Relaxed structures: R-3m GaGeTe(0001) on P-3m1 CaMg2N2(0001)

3 cells of GaGeTe(0001) on 4 of CaMg2N2(0001), with [1-100] along [11-20]; the film is strained by +0.4% and +0.4% in the plane and +0.0% along its normal. The learned potential PET-MAD placed the film on the substrate, for up to three pairs of terminations. DFT then relaxed up to 6 Å on each side of the interface, with the rest of the substrate held and the rest of the film rigid, and the same atoms of each slab alone.

The interface (12 Ca, 12 Ga, 12 Ge, 24 Mg, 24 N and 12 Te atoms), relaxed in r2SCAN+rVV10:
96
Lattice="7.0463 0 0 -3.5231 6.1023 0 0 0 53.76" pbc="T T F"
Mg 1.762 1.019 7.203
Mg 5.285 1.019 7.203
Mg 0 4.07 7.203
Mg 3.523 4.07 7.203
N 0.001 2.035 7.794
N 3.524 2.035 7.794
N -1.761 5.086 7.794
N 1.762 5.086 7.794
Ca 0.007 0.004 9.396
Ca 3.53 0.004 9.396
Ca -1.755 3.055 9.396
Ca 1.768 3.055 9.396
N 1.763 1.017 11.022
N 5.286 1.017 11.022
N 0.001 4.068 11.022
N 3.524 4.068 11.022
Mg 0.001 2.034 11.567
Mg 3.524 2.034 11.567
Mg -1.761 5.085 11.567
Mg 1.762 5.085 11.567
Mg 1.762 1.017 13.256
Mg 5.285 1.017 13.256
Mg 0 4.068 13.256
Mg 3.523 4.068 13.256
N 0 2.034 13.814
N 3.523 2.034 13.814
N -1.762 5.085 13.814
N 1.762 5.085 13.814
Ca 0 0 15.431
Ca 3.523 0 15.431
Ca -1.762 3.051 15.431
Ca 1.762 3.051 15.431
N 1.762 1.017 17.047
N 5.285 1.017 17.047
N 0 4.068 17.047
N 3.523 4.068 17.047
Mg 0 2.034 17.606
Mg 3.523 2.034 17.606
Mg -1.762 5.085 17.606
Mg 1.762 5.085 17.606
Mg 1.762 1.016 19.301
Mg 5.285 1.017 19.305
Mg -0.001 4.068 19.306
Mg 3.524 4.067 19.302
N 0.001 2.032 19.854
N 3.523 2.034 19.854
N -1.762 5.085 19.854
N 1.763 5.084 19.854
Ca 3.523 0.001 21.481
Ca 1.762 3.048 21.476
Ca 5.284 3.049 21.484
Ca -3.517 6.098 21.474
N 1.76 1.006 23.048
N 5.272 1.021 23.04
N 0.015 4.055 23.03
N 3.53 4.075 23.052
Mg 0 2.02 23.664
Mg 3.512 2.038 23.684
Mg -1.747 5.078 23.68
Mg 1.768 5.087 23.659
Te 6.42 0.489 26.687
Te 2.873 2.489 26.727
Te -0.681 4.56 26.717
Ga 1.688 0.47 28.014
Ga 5.223 2.502 27.982
Ga 1.701 4.559 27.958
Ge 1.697 0.48 30.429
Ge 5.223 2.51 30.41
Ge 1.696 4.546 30.398
Ge 4.047 0.479 31.204
Ge 0.524 2.513 31.204
Ge 4.047 4.547 31.204
Ga 4.048 0.478 33.631
Ga 0.525 2.513 33.631
Ga 4.048 4.547 33.631
Te 6.397 0.48 34.884
Te 2.874 2.514 34.884
Te -0.649 4.548 34.884
Te 4.049 0.481 38.461
Te 0.526 2.515 38.461
Te 4.049 4.549 38.461
Ga 6.398 0.481 39.714
Ga 2.875 2.515 39.714
Ga -0.648 4.549 39.714
Ge 6.397 0.478 42.14
Ge 2.873 2.512 42.14
Ge -0.65 4.546 42.14
Ge 1.699 0.479 42.945
Ge 5.223 2.513 42.945
Ge 1.699 4.547 42.945
Ga 1.704 0.48 45.37
Ga 5.227 2.514 45.37
Ga 1.704 4.548 45.37
Te 4.053 0.482 46.618
Te 0.53 2.516 46.618
Te 4.053 4.55 46.618

The strained slab of R-3m GaGeTe(0001) alone (12 Ga, 12 Ge and 12 Te atoms), relaxed in r2SCAN+rVV10:
36
Lattice="7.0463 0 0 -3.5231 6.1023 0 0 0 33.6" pbc="T T F"
Te 6.395 0.466 6.864
Te 2.873 2.498 6.864
Te -0.649 4.534 6.864
Ga 1.698 0.465 8.115
Ga 5.222 2.501 8.115
Ga 1.7 4.533 8.115
Ge 1.698 0.465 10.542
Ge 5.222 2.499 10.542
Ge 1.698 4.534 10.542
Ge 4.048 0.467 11.334
Ge 0.525 2.501 11.334
Ge 4.048 4.535 11.334
Ga 4.049 0.466 13.76
Ga 0.526 2.5 13.76
Ga 4.049 4.534 13.76
Te 6.397 0.468 15.013
Te 2.874 2.502 15.013
Te -0.649 4.536 15.013
Te 4.05 0.469 18.59
Te 0.526 2.503 18.59
Te 4.05 4.537 18.59
Ga 6.399 0.469 19.843
Ga 2.875 2.503 19.843
Ga -0.648 4.537 19.843
Ge 6.397 0.466 22.27
Ge 2.874 2.5 22.27
Ge -0.649 4.534 22.27
Ge 1.7 0.467 23.075
Ge 5.223 2.501 23.075
Ge 1.7 4.535 23.075
Ga 1.704 0.468 25.499
Ga 5.227 2.502 25.499
Ga 1.704 4.536 25.499
Te 4.054 0.47 26.747
Te 0.531 2.504 26.747
Te 4.054 4.538 26.747
